Relaxed surfaces of LiCdSb (F-43m)

Miller indices refer to the conventional cell with roughly a = 6.7 Å. A slab's termination, or an adsorbate's site, needn't be the most stable one. Unless it was free, the lattice is the bulk crystal's, which may come from another functional.

A (111) slab (4 Cd, 4 Li and 4 Sb atoms), relaxed in r2SCAN with the first 6 atoms held:
12
Lattice="4.7261 0 0 -2.363 4.0929 0 0 0 27.8859" pbc="T T F"
Cd 2.363 1.364 11.049
Sb 0 0 12.014
Li 0 2.729 12.978
Cd 0 0 14.908
Sb 0 2.729 15.872
Li 2.363 1.364 16.837
Cd 0 2.729 7.574
Sb 2.363 1.364 8.017
Li 0 0 9.249
Cd 0 2.729 18.814
Sb 2.363 1.364 19.762
Li 0 0 20.449

A (110) slab (7 Cd, 7 Li and 7 Sb atoms), relaxed in r2SCAN:
21
Lattice="4.7261 0 0 0 6.6837 0 0 0 28.5583" pbc="T T F"
Sb 2.363 1.619 7.002
Li 0 0.035 7.238
Cd 0 2.959 7.717
Cd 2.363 0.119 9.459
Li 2.363 3.384 9.525
Sb 0 5.084 9.566
Li 0 0.049 11.938
Sb 2.363 1.702 11.906
Cd 0 3.376 11.928
Cd 2.363 0.046 14.279
Li 2.363 3.372 14.279
Sb 0 5.052 14.279
Li 0 0.049 16.62
Cd 0 3.376 16.63
Sb 2.363 1.702 16.652
Li 2.363 3.384 19.033
Sb 0 5.084 18.992
Cd 2.363 0.119 19.1
Cd 0 2.959 20.841
Li 0 0.035 21.321
Sb 2.363 1.619 21.556

A (331) slab (10 Cd, 10 Li and 10 Sb atoms), relaxed in r2SCAN with the first 12 atoms held:
30
Lattice="4.7261 0 0 2.363 10.3003 0 0 0 28.9468" pbc="T T F"
Cd 4.726 4.337 11.79
Sb 2.363 2.711 12.173
Li 4.726 1.084 12.557
Cd 2.363 8.132 13.323
Sb 4.726 6.505 13.707
Li 2.363 4.879 14.09
Cd 2.363 1.626 14.857
Sb 0 0 15.24
Li 4.726 8.674 15.623
Cd 4.726 5.421 16.39
Sb 2.363 3.795 16.773
Li 4.726 2.168 17.157
Sb 2.363 1.494 7.364
Cd 4.726 2.976 7.67
Li 4.726 0.024 7.961
Sb 4.726 5.421 9.037
Cd 2.363 6.852 9.243
Li 2.363 3.651 9.474
Cd 2.363 0.644 10.127
Sb 2.363 9.274 10.598
Li 4.726 7.707 11.143
Cd 2.363 9.264 17.978
Sb 4.726 7.611 18.289
Li 2.363 5.936 18.749
Cd 2.363 2.74 19.503
Sb 4.726 1.064 19.885
Li 4.726 9.936 20.028
Cd 4.726 5.949 20.584
Sb 2.363 4.8 21.545
Li 4.726 3.162 21.688

A (211) slab (20 Cd, 20 Li and 20 Sb atoms), relaxed in r2SCAN with the first 18 atoms held:
60
Lattice="9.4522 0 0 0 11.5765 0 0 0 28.0231" pbc="T T F"
Cd 0 1.929 12.647
Cd 4.726 1.929 12.647
Sb 0 4.824 12.647
Sb 4.726 4.824 12.647
Li 0 7.718 12.647
Li 4.726 7.718 12.647
Sb 2.363 0.965 14.012
Sb 7.089 0.965 14.012
Li 2.363 3.859 14.012
Li 7.089 3.859 14.012
Cd 2.363 9.647 14.012
Cd 7.089 9.647 14.012
Li 0 0 15.376
Li 4.726 0 15.376
Cd 0 5.788 15.376
Cd 4.726 5.788 15.376
Sb 0 8.682 15.376
Sb 4.726 8.682 15.376
Sb 0 8.698 7.008
Li 0 11.282 7.371
Cd 0 6.039 7.796
Sb 2.503 4.956 8.388
Sb 6.949 4.956 8.388
Li 2.246 7.827 8.424
Li 7.206 7.827 8.424
Cd 2.346 2.321 9.16
Cd 7.106 2.321 9.16
Cd 0 9.492 9.717
Li 0 4.032 9.812
Li 4.726 4.204 9.848
Sb 0 0.927 9.87
Sb 4.726 0.995 9.87
Cd 4.726 9.853 10.453
Cd 2.37 5.715 11.167
Cd 7.083 5.715 11.167
Sb 2.341 8.654 11.263
Sb 7.111 8.654 11.263
Li 2.29 11.538 11.333
Li 7.163 11.538 11.333
Li 0 3.198 16.496
Cd 2.52 1.809 16.776
Cd 6.932 1.809 16.776
Sb 2.376 4.762 16.788
Sb 7.076 4.762 16.788
Li 2.404 7.813 16.865
Li 7.048 7.813 16.865
Li 4.726 3.677 17.971
Sb 0 0.845 18.074
Cd 0 9.309 18.244
Cd 4.726 9.509 18.177
Sb 4.726 0.914 18.301
Li 2.362 11.31 19.193
Li 7.09 11.31 19.193
Cd 1.728 5.926 19.318
Cd 7.725 5.926 19.318
Sb 2.415 8.632 19.638
Sb 7.037 8.632 19.638
Cd 0 2.917 19.815
Li 0 7.937 20.939
Sb 0 5.05 21.376
